Relaxed structures: Fm-3m SrF2(111) on Fm-3m Rb2PtCl6(111)

3 cells of SrF2(111) on 1 of Rb2PtCl6(111), with [11-2] along [10-1]; the film is strained by −1.7% and −1.7% in the plane and +1.6% along its normal. The learned potential PET-MAD placed the film on the substrate, for up to three pairs of terminations. DFT then relaxed up to 6 Å on each side of the interface, with the rest of the substrate held and the rest of the film rigid, and the same atoms of each slab alone.

The interface (24 Cl, 36 F, 4 Pt, 8 Rb and 18 Sr atoms), relaxed in r2SCAN+rVV10:
90
Lattice="6.9548 0 0 -3.4774 6.0231 0 0 0 56" pbc="T T F"
Cl 1.659 0.958 7.545
Cl 5.301 0.956 7.545
Cl 3.479 4.114 7.542
Rb 0.005 4.013 7.647
Pt 0.004 0.002 8.885
Cl 0.001 1.897 10.256
Cl -1.833 5.077 10.255
Cl 1.839 5.073 10.253
Rb 3.481 2.01 10.353
Rb 0 0 13.196
Cl 3.477 0.103 13.268
Cl 1.828 2.96 13.268
Cl 5.127 2.96 13.268
Pt 3.477 2.008 14.615
Cl 1.828 1.055 15.962
Cl 5.127 1.055 15.962
Cl 3.477 3.913 15.962
Rb 0 4.015 16.035
Rb 3.477 2.008 18.874
Cl 0 2.111 18.947
Cl -1.65 4.968 18.947
Cl 1.65 4.968 18.947
Pt 0 4.015 20.294
Cl -1.65 3.063 21.641
Cl 1.65 3.063 21.641
Cl 0 5.92 21.641
Rb 0 0 21.714
Cl 5.317 0.926 24.63
Cl 1.62 0.953 24.628
Rb 0 4.015 24.576
Cl 3.492 4.141 24.629
Pt -3.477 6.022 26.021
Rb 3.476 2.007 27.099
Cl -0.017 1.918 27.349
Cl 1.824 5.049 27.349
Cl -1.807 5.076 27.349
F 3.48 2.006 29.747
F 0.003 4.014 29.832
F -3.474 6.022 30.003
Sr -1.129 2.005 30.688
Sr 2.31 4.039 30.688
Sr -1.171 5.999 30.688
F 4.608 0.019 31.553
F 1.196 2.024 31.553
F 4.638 3.976 31.553
F -1.144 2.003 33.176
F 2.319 4.026 33.176
F -1.165 6.013 33.176
Sr 4.638 0.002 34.051
Sr 1.166 2.007 34.051
Sr -2.316 4.011 34.051
F 3.481 2.006 34.908
F 0.003 4.014 34.908
F -3.474 6.022 34.908
F 4.641 0 36.565
F 1.163 2.008 36.565
F -2.314 4.016 36.565
Sr 0.004 0 37.43
Sr 3.482 2.008 37.43
Sr 0.004 4.016 37.43
F -1.156 2.006 38.295
F 2.322 4.014 38.295
F -1.156 6.022 38.295
F 0.004 0 39.952
F 3.482 2.008 39.952
F 0.004 4.016 39.952
Sr 2.323 0 40.817
Sr -1.155 2.008 40.817
Sr 2.323 4.016 40.817
F 1.162 2.006 41.682
F -2.315 4.014 41.682
F 1.162 6.022 41.682
F 2.322 0 43.339
F -1.155 2.008 43.339
F 2.322 4.016 43.339
Sr 4.64 0 44.206
Sr 1.162 2.008 44.206
Sr -2.315 4.016 44.206
F 3.481 2.007 45.076
F 0.004 4.015 45.076
F -3.473 6.022 45.076
F 1.166 2.006 46.701
F -2.312 4.013 46.701
F 1.166 6.021 46.701
Sr 3.483 2.005 47.574
Sr 0.005 4.013 47.574
Sr -3.472 6.02 47.574
F -1.153 2.005 48.432
F 2.324 4.013 48.432
F -1.153 6.02 48.432

The strained slab of Fm-3m SrF2(111) alone (36 F and 18 Sr atoms), relaxed in r2SCAN+rVV10:
54
Lattice="6.9548 0 0 -3.4774 6.0231 0 0 0 32" pbc="T T F"
F 0.006 0 6.691
F 3.483 2.008 6.691
F 0.006 4.015 6.691
Sr -1.155 2.007 7.549
Sr 2.323 4.014 7.549
Sr -1.155 6.022 7.549
F 1.164 2.006 8.423
F -2.314 4.013 8.423
F 1.164 6.021 8.423
F -1.154 2.006 10.047
F 2.323 4.014 10.047
F -1.154 6.022 10.047
Sr 1.162 2.006 10.918
Sr -2.315 4.014 10.918
Sr 1.162 6.021 10.918
F 3.48 2.006 11.785
F 0.003 4.013 11.785
F -3.474 6.021 11.785
F 4.64 0 13.442
F 1.163 2.008 13.442
F -2.314 4.015 13.442
Sr 0.004 0 14.307
Sr 3.481 2.007 14.307
Sr 0.004 4.015 14.307
F -1.156 2.006 15.172
F 2.321 4.013 15.172
F -1.156 6.021 15.172
F 0.004 0 16.829
F 3.481 2.008 16.829
F 0.004 4.015 16.829
Sr 2.322 0 17.694
Sr -1.155 2.007 17.694
Sr 2.322 4.015 17.694
F 1.162 2.006 18.559
F -2.315 4.013 18.559
F 1.162 6.021 18.559
F 2.322 0 20.216
F -1.155 2.008 20.216
F 2.322 4.015 20.216
Sr 4.639 0 21.083
Sr 1.162 2.007 21.083
Sr -2.316 4.015 21.083
F 3.481 2.006 21.954
F 0.004 4.014 21.954
F -3.474 6.022 21.954
F 1.165 2.005 23.579
F -2.312 4.013 23.579
F 1.165 6.021 23.579
Sr 3.482 2.004 24.451
Sr 0.005 4.012 24.451
Sr -3.473 6.02 24.451
F -1.154 2.005 25.309
F 2.324 4.012 25.309
F -1.154 6.02 25.309
